Relaxed structures from a DFT study of Ni(Me-amd)2 adsorbed on Ni-terminated δ-Ni2Si(100) (axes b < a < c)

They can include metastable forms and reference structures, such as a clean host or a free molecule. Learned potentials proposed many of the starting structures, and made any amorphous part.

A slab (C8H18N4Ni73Si36), relaxed in rev-vdW-DF2 with the first 48 atoms held:
139
Lattice="13.1821 0 0 -5.6624 11.904 0 0 0 25" pbc="T T F"
Ni -0.02 1.707 6
Ni 10.021 3.691 6
Ni 6.881 5.675 6
Ni 3.74 7.659 6
Ni 0.599 9.643 6
Ni -2.542 11.627 6
Ni 4.464 1.849 6.646
Ni 1.323 3.833 6.646
Ni -1.818 5.817 6.646
Ni 8.223 7.801 6.646
Ni 5.083 9.785 6.646
Ni 1.942 11.769 6.646
Si 8.826 1.8 6.872
Si 5.686 3.784 6.872
Si 2.545 5.768 6.872
Si -0.596 7.752 6.872
Si -3.737 9.736 6.872
Si 6.305 11.72 6.872
Si 2.235 1.8 7.232
Si -0.905 3.784 7.232
Si 9.136 5.768 7.232
Si 5.995 7.752 7.232
Si 2.854 9.736 7.232
Si -0.286 11.72 7.232
Ni 11.055 1.849 7.459
Ni 7.914 3.833 7.459
Ni 4.773 5.817 7.459
Ni 1.632 7.801 7.459
Ni -1.508 9.785 7.459
Ni -4.649 11.769 7.459
Ni 6.571 1.707 8.104
Ni 3.43 3.691 8.104
Ni 0.289 5.675 8.104
Ni -2.851 7.659 8.104
Ni 7.19 9.643 8.104
Ni 4.049 11.627 8.104
Ni 3.47 0.277 8.508
Ni 0.33 2.261 8.508
Ni 10.371 4.245 8.508
Ni 7.23 6.229 8.508
Ni 4.09 8.213 8.508
Ni 0.949 10.197 8.508
Ni 12.169 0.135 9.154
Ni 9.028 2.119 9.154
Ni 5.887 4.103 9.154
Ni 2.747 6.087 9.154
Ni -0.394 8.071 9.154
Ni -3.535 10.055 9.154
Si 1.535 4.144 9.332
Si -1.616 6.134 9.293
Si 8.414 8.126 9.323
Si 7.806 0.195 9.363
Si 4.671 2.169 9.376
Si 5.283 10.109 9.357
Si 1.822 8.112 9.724
Si -1.309 10.086 9.726
Si 1.2 0.148 9.791
Si 11.234 2.136 9.792
Si 8.092 4.116 9.792
Si 4.942 6.103 9.795
Ni 5.558 0.102 9.947
Ni 2.42 2.077 9.939
Ni -0.709 4.091 9.907
Ni 9.329 6.078 9.894
Ni 6.166 8.037 9.928
Ni 3.037 10.032 9.917
Ni 10.034 0.238 10.53
Ni 6.893 2.221 10.536
Ni 3.768 4.189 10.525
Ni 7.489 10.169 10.516
Ni 0.708 6.246 10.619
Ni -2.499 8.265 10.634
Ni 0.004 1.767 11.044
Ni 10.046 3.741 11.049
Ni 6.91 5.717 11.037
Ni 3.645 7.663 11.079
Ni 0.567 9.582 11.069
Ni -2.488 11.538 11.091
Ni -1.841 5.806 11.515
Ni 8.214 7.763 11.547
Ni 4.418 1.79 11.604
Ni 1.293 3.825 11.559
Ni 5.051 9.722 11.582
Ni 1.898 11.709 11.583
Si -0.617 7.675 11.966
Si -3.789 9.68 12.089
Ni 11.018 1.805 12.215
Si -0.938 3.765 12.219
Ni 7.878 3.779 12.222
Si 2.5 5.71 12.184
Si 9.104 5.725 12.195
Ni 4.762 5.766 12.212
Si 2.825 9.697 12.203
Ni -4.69 11.748 12.201
Si 8.755 1.693 12.322
Si 2.199 1.784 12.273
Si 5.617 3.668 12.342
Si 5.984 7.709 12.262
Si 6.232 11.62 12.322
Si -0.315 11.657 12.264
Ni -1.503 9.714 12.64
Ni 1.591 7.813 12.658
Ni 6.527 1.628 12.899
Ni 3.376 3.659 12.884
Ni 7.172 9.58 12.86
Ni 4.004 11.56 12.886
Ni 0.24 5.635 12.959
Ni -2.925 7.603 13.007
N -1.441 9.313 14.586
Ni -0.476 7.6 14.657
N 1.489 7.903 14.664
N -2.343 7.265 14.828
C -2.674 8.605 14.798
H 1.814 9.966 14.784
N 0.496 5.86 14.883
H -4.052 10.215 15.136
H -0.768 4.243 15.281
H 10.364 5.28 15.287
H 3.195 8.989 15.305
C 2.094 9.06 15.335
H -0.191 10.852 15.267
C 1.351 6.771 15.419
H 8.447 8.598 15.395
H -1.917 11.238 15.352
C -3.833 9.211 15.526
C -1.177 10.433 15.498
C 10.126 6.29 15.644
H 9.037 6.425 15.562
H 0.921 3.978 15.736
C 0.108 4.723 15.728
H 1.757 9.158 16.381
H -3.615 9.292 16.607
H -1.199 10.111 16.556
H -2.758 6.385 16.705
C 2.094 6.537 16.699
H 3.013 7.134 16.72
H -0.123 5.027 16.763
H 2.366 5.476 16.778
H 1.494 6.798 17.584

A slab (C8H18N4Ni73Si36), relaxed in rev-vdW-DF2 with the first 48 atoms held:
139
Lattice="13.1821 0 0 -5.6624 11.904 0 0 0 25" pbc="T T F"
Ni -0.02 1.707 6
Ni 10.021 3.691 6
Ni 6.881 5.675 6
Ni 3.74 7.659 6
Ni 0.599 9.643 6
Ni -2.542 11.627 6
Ni 4.464 1.849 6.646
Ni 1.323 3.833 6.646
Ni -1.818 5.817 6.646
Ni 8.223 7.801 6.646
Ni 5.083 9.785 6.646
Ni 1.942 11.769 6.646
Si 8.826 1.8 6.872
Si 5.686 3.784 6.872
Si 2.545 5.768 6.872
Si -0.596 7.752 6.872
Si -3.737 9.736 6.872
Si 6.305 11.72 6.872
Si 2.235 1.8 7.232
Si -0.905 3.784 7.232
Si 9.136 5.768 7.232
Si 5.995 7.752 7.232
Si 2.854 9.736 7.232
Si -0.286 11.72 7.232
Ni 11.055 1.849 7.459
Ni 7.914 3.833 7.459
Ni 4.773 5.817 7.459
Ni 1.632 7.801 7.459
Ni -1.508 9.785 7.459
Ni -4.649 11.769 7.459
Ni 6.571 1.707 8.104
Ni 3.43 3.691 8.104
Ni 0.289 5.675 8.104
Ni -2.851 7.659 8.104
Ni 7.19 9.643 8.104
Ni 4.049 11.627 8.104
Ni 3.47 0.277 8.508
Ni 0.33 2.261 8.508
Ni 10.371 4.245 8.508
Ni 7.23 6.229 8.508
Ni 4.09 8.213 8.508
Ni 0.949 10.197 8.508
Ni 12.169 0.135 9.154
Ni 9.028 2.119 9.154
Ni 5.887 4.103 9.154
Ni 2.747 6.087 9.154
Ni -0.394 8.071 9.154
Ni -3.535 10.055 9.154
Si 1.529 4.126 9.243
Si -1.628 6.145 9.33
Si 7.81 0.186 9.353
Si 4.652 2.168 9.414
Si 8.428 8.12 9.357
Si 5.287 10.106 9.351
Si 1.192 0.154 9.798
Si 11.247 2.123 9.806
Si 8.083 4.102 9.786
Si 4.963 6.101 9.773
Si 1.804 8.091 9.781
Si -1.329 10.058 9.787
Ni 5.561 0.112 9.909
Ni -0.725 4.083 9.86
Ni 9.314 6.046 9.923
Ni 6.185 8.051 9.928
Ni 3.04 10.025 9.924
Ni 2.405 2.068 9.994
Ni 10.042 0.234 10.528
Ni 6.866 2.218 10.534
Ni -2.536 8.16 10.524
Ni 3.779 4.17 10.573
Ni 0.573 6.21 10.553
Ni 7.545 10.195 10.564
Ni 10.031 3.733 11.041
Ni 6.914 5.708 11.023
Ni 3.767 7.7 11.032
Ni 0.638 9.713 11.023
Ni -2.499 11.65 11.005
Ni 0.069 1.743 11.147
Ni 1.329 3.876 11.426
Ni -1.812 5.804 11.572
Ni 8.193 7.729 11.58
Ni 5.068 9.749 11.578
Ni 1.942 11.752 11.583
Ni 4.314 1.82 11.688
Si 2.542 5.78 11.979
Si -0.988 3.782 12.111
Ni 11.024 1.79 12.208
Ni 7.855 3.788 12.216
Ni 4.788 5.779 12.198
Ni 1.594 7.81 12.216
Si -3.779 9.577 12.212
Ni -1.512 9.713 12.203
Si 6.273 11.611 12.222
Si -0.307 11.697 12.206
Si 8.77 1.718 12.346
Si 5.577 3.66 12.273
Si 9.134 5.713 12.258
Si 5.974 7.722 12.264
Si 2.851 9.723 12.261
Ni -4.618 11.654 12.314
Si -0.644 7.627 12.373
Si 2.14 1.831 12.541
Ni 6.519 1.648 12.886
Ni -2.884 7.583 12.9
Ni 7.156 9.549 12.9
Ni 4.044 11.573 12.904
Ni 3.276 3.806 13.012
Ni 0.412 5.607 12.958
Ni 0.489 3.206 13.64
N 1.892 0.647 14.049
H 3.974 0.504 14.292
H -2.531 10.869 14.592
C 3.068 0.058 14.721
N 0.747 4.871 14.752
C 0.771 0.712 14.874
N 0.043 1.792 14.863
N 3.039 4.353 14.852
H -1.327 4.972 15.06
H 4.948 3.577 15.213
H 11.288 1.023 15.272
C 1.987 4.95 15.369
H 11.479 2.769 15.489
H 4.831 5.324 15.494
H -4.603 10.564 15.488
C 11.981 1.806 15.63
C 4.296 4.364 15.61
C -0.409 5.204 15.614
H 6.916 11.168 15.659
H 3.047 0.31 15.793
C -5.205 11.439 15.758
H -0.447 6.276 15.863
H -0.399 4.619 16.55
C 2.091 5.755 16.64
H 1.439 6.636 16.583
H 12.166 1.655 16.707
H 4.133 4.166 16.682
H 3.115 6.105 16.806
H -5.025 11.683 16.82
H 1.781 5.171 17.522

A slab (C8H18N4Ni73Si36), relaxed in rev-vdW-DF2 with the first 48 atoms held:
139
Lattice="13.1821 0 0 -5.6624 11.904 0 0 0 25" pbc="T T F"
Ni -0.02 1.707 6
Ni 10.021 3.691 6
Ni 6.881 5.675 6
Ni 3.74 7.659 6
Ni 0.599 9.643 6
Ni -2.542 11.627 6
Ni 4.464 1.849 6.646
Ni 1.323 3.833 6.646
Ni -1.818 5.817 6.646
Ni 8.223 7.801 6.646
Ni 5.083 9.785 6.646
Ni 1.942 11.769 6.646
Si 8.826 1.8 6.872
Si 5.686 3.784 6.872
Si 2.545 5.768 6.872
Si -0.596 7.752 6.872
Si -3.737 9.736 6.872
Si 6.305 11.72 6.872
Si 2.235 1.8 7.232
Si -0.905 3.784 7.232
Si 9.136 5.768 7.232
Si 5.995 7.752 7.232
Si 2.854 9.736 7.232
Si -0.286 11.72 7.232
Ni 11.055 1.849 7.459
Ni 7.914 3.833 7.459
Ni 4.773 5.817 7.459
Ni 1.632 7.801 7.459
Ni -1.508 9.785 7.459
Ni -4.649 11.769 7.459
Ni 6.571 1.707 8.104
Ni 3.43 3.691 8.104
Ni 0.289 5.675 8.104
Ni -2.851 7.659 8.104
Ni 7.19 9.643 8.104
Ni 4.049 11.627 8.104
Ni 3.47 0.277 8.508
Ni 0.33 2.261 8.508
Ni 10.371 4.245 8.508
Ni 7.23 6.229 8.508
Ni 4.09 8.213 8.508
Ni 0.949 10.197 8.508
Ni 12.169 0.135 9.154
Ni 9.028 2.119 9.154
Ni 5.887 4.103 9.154
Ni 2.747 6.087 9.154
Ni -0.394 8.071 9.154
Ni -3.535 10.055 9.154
Si 7.804 0.186 9.32
Si 4.657 2.172 9.33
Si 5.294 10.1 9.332
Si 1.523 4.157 9.361
Si -1.614 6.139 9.366
Si 8.43 8.12 9.361
Si 1.192 0.146 9.787
Si 11.231 2.123 9.784
Si 8.09 4.112 9.779
Si 4.95 6.1 9.784
Si 1.808 8.078 9.792
Si -1.334 10.063 9.79
Ni 5.554 0.106 9.899
Ni 2.412 2.092 9.924
Ni -0.723 4.072 9.931
Ni 9.32 6.055 9.933
Ni 6.183 8.039 9.928
Ni 3.042 10.028 9.884
Ni 3.751 4.212 10.529
Ni 0.614 6.191 10.539
Ni -2.524 8.173 10.539
Ni 7.519 10.157 10.533
Ni 10.026 0.213 10.587
Ni 6.877 2.2 10.575
Ni 0.015 1.755 11.04
Ni 10.064 3.745 11.029
Ni 6.906 5.731 11.036
Ni 3.77 7.703 11.045
Ni 0.628 9.692 11.046
Ni -2.513 11.674 11.044
Ni 1.917 11.749 11.545
Ni 4.447 1.819 11.554
Ni 1.31 3.815 11.593
Ni -1.83 5.797 11.598
Ni 8.214 7.778 11.592
Ni 5.063 9.761 11.557
Si 8.778 1.708 12.182
Ni 11.04 1.827 12.202
Si 5.638 3.701 12.193
Ni 7.908 3.81 12.171
Ni 4.749 5.784 12.222
Ni 1.611 7.764 12.222
Si 2.836 9.716 12.171
Ni -1.529 9.755 12.217
Si 6.254 11.642 12.23
Ni -4.668 11.733 12.219
Si -0.297 11.714 12.214
Si 2.227 1.779 12.257
Si -0.908 3.77 12.262
Si 2.492 5.685 12.349
Si 9.129 5.755 12.267
Si -0.646 7.672 12.328
Si 5.984 7.73 12.258
Si -3.785 9.652 12.334
Ni 3.416 3.641 12.888
Ni 0.261 5.634 12.921
Ni -2.876 7.617 12.921
Ni 7.155 9.603 12.889
Ni 6.548 1.686 12.995
Ni 4.032 11.576 12.994
H -0.033 10.201 14.75
H 10.5 2.999 14.758
N 6.545 1.798 14.965
H 4.578 8.742 14.983
N 3.962 11.406 14.957
Ni 8.085 0.646 15.05
H 5.956 4.487 15.1
H 4.809 0.68 15.312
C 3.154 10.3 15.286
N 1.922 10.715 15.277
H 11.338 0.618 15.406
H 4.564 2.434 15.391
N 8.58 2.467 15.358
C 7.348 2.886 15.355
H 2.954 8.166 15.442
H 0.935 8.845 15.366
H 9.581 4.325 15.515
C 0.737 9.922 15.488
H 5.92 10.767 15.476
C 9.777 3.243 15.556
C 3.7 8.953 15.613
C 5.264 1.619 15.652
C 6.804 4.217 15.747
H 7.567 5.001 15.666
C 5.207 11.578 15.71
H 10.238 2.995 16.527
H 0.33 10.104 16.497
H 5.392 1.586 16.749
H 4.016 8.914 16.669
H 6.446 4.186 16.791
H 5.022 11.595 16.799

A slab (C8H18N4Ni73Si36), relaxed in rev-vdW-DF2 with the first 48 atoms held:
139
Lattice="13.1821 0 0 -5.6624 11.904 0 0 0 25" pbc="T T F"
Ni -0.02 1.707 6
Ni 10.021 3.691 6
Ni 6.881 5.675 6
Ni 3.74 7.659 6
Ni 0.599 9.643 6
Ni -2.542 11.627 6
Ni 4.464 1.849 6.646
Ni 1.323 3.833 6.646
Ni -1.818 5.817 6.646
Ni 8.223 7.801 6.646
Ni 5.083 9.785 6.646
Ni 1.942 11.769 6.646
Si 8.826 1.8 6.872
Si 5.686 3.784 6.872
Si 2.545 5.768 6.872
Si -0.596 7.752 6.872
Si -3.737 9.736 6.872
Si 6.305 11.72 6.872
Si 2.235 1.8 7.232
Si -0.905 3.784 7.232
Si 9.136 5.768 7.232
Si 5.995 7.752 7.232
Si 2.854 9.736 7.232
Si -0.286 11.72 7.232
Ni 11.055 1.849 7.459
Ni 7.914 3.833 7.459
Ni 4.773 5.817 7.459
Ni 1.632 7.801 7.459
Ni -1.508 9.785 7.459
Ni -4.649 11.769 7.459
Ni 6.571 1.707 8.104
Ni 3.43 3.691 8.104
Ni 0.289 5.675 8.104
Ni -2.851 7.659 8.104
Ni 7.19 9.643 8.104
Ni 4.049 11.627 8.104
Ni 3.47 0.277 8.508
Ni 0.33 2.261 8.508
Ni 10.371 4.245 8.508
Ni 7.23 6.229 8.508
Ni 4.09 8.213 8.508
Ni 0.949 10.197 8.508
Ni 12.169 0.135 9.154
Ni 9.028 2.119 9.154
Ni 5.887 4.103 9.154
Ni 2.747 6.087 9.154
Ni -0.394 8.071 9.154
Ni -3.535 10.055 9.154
Si 7.814 0.17 9.341
Si 4.656 2.158 9.28
Si 1.51 4.157 9.306
Si -1.619 6.145 9.358
Si 8.427 8.13 9.364
Si 5.286 10.105 9.374
Si 8.119 4.148 9.704
Si 4.978 6.116 9.727
Si 1.189 0.147 9.791
Si 11.225 2.138 9.793
Si 1.821 8.08 9.8
Si -1.327 10.072 9.792
Ni 5.566 0.126 9.913
Ni 2.419 2.107 9.892
Ni -0.736 4.076 9.913
Ni 9.321 6.068 9.934
Ni 6.177 8.04 9.94
Ni 3.033 10.015 9.953
Ni 10.051 0.215 10.523
Ni 0.591 6.2 10.524
Ni -2.523 8.176 10.536
Ni 7.507 10.157 10.537
Ni 7.011 2.254 10.596
Ni 3.747 4.291 10.621
Ni 0.021 1.762 11.037
Ni 0.63 9.706 11.046
Ni 9.929 3.705 11.079
Ni 6.905 5.625 11.066
Ni 3.804 7.538 11.113
Ni -2.517 11.682 11.052
Ni 4.419 1.858 11.51
Ni 1.308 3.811 11.525
Ni -1.852 5.77 11.587
Ni 8.185 7.76 11.586
Ni 5.022 9.73 11.605
Ni 1.89 11.786 11.586
Si 5.709 3.749 11.779
Si 2.513 5.703 12.125
Si 2.2 1.762 12.205
Si 8.784 1.765 12.159
Ni 11.048 1.794 12.195
Si -0.931 3.75 12.23
Si 9.105 5.752 12.243
Si 5.964 7.697 12.245
Ni 1.592 7.776 12.218
Ni -1.538 9.751 12.213
Ni -4.697 11.721 12.216
Si -0.329 11.722 12.227
Si -0.669 7.66 12.331
Si -3.804 9.643 12.32
Si 2.807 9.726 12.279
Si 6.225 11.6 12.338
Ni 4.814 5.719 12.664
Ni 7.926 3.864 12.775
Ni 0.269 5.619 12.868
Ni -2.895 7.608 12.901
Ni 7.139 9.569 12.903
Ni 3.983 11.609 12.885
Ni 6.486 1.73 12.958
Ni 3.343 3.6 13.016
Ni 5.636 3.775 13.971
N 8.416 3.466 14.645
H 10.076 4.742 14.574
N 4.92 5.416 14.698
N 2.921 4.263 14.786
N 6.453 2.25 14.87
H 6.829 6.26 14.853
H 1.249 3.031 14.984
H 0.863 4.765 15.011
H 10.47 3.085 15.061
H 4.618 1.318 15.22
C 9.717 3.888 15.161
C 3.688 5.215 15.286
C 7.69 2.622 15.356
C 1.604 4.002 15.35
C 5.878 6.286 15.4
H 5.539 7.336 15.437
C 5.587 1.42 15.723
H 6.003 0.408 15.87
H 3.415 7.166 16.1
H 9.659 4.202 16.216
H 6.061 5.93 16.429
C 3.267 6.119 16.407
H 1.61 3.983 16.452
H 7.986 0.938 16.638
H 5.419 1.887 16.709
C 8.156 2.025 16.653
H 2.213 5.988 16.668
H 9.22 2.202 16.831
H 3.877 5.956 17.31
H 7.586 2.428 17.506
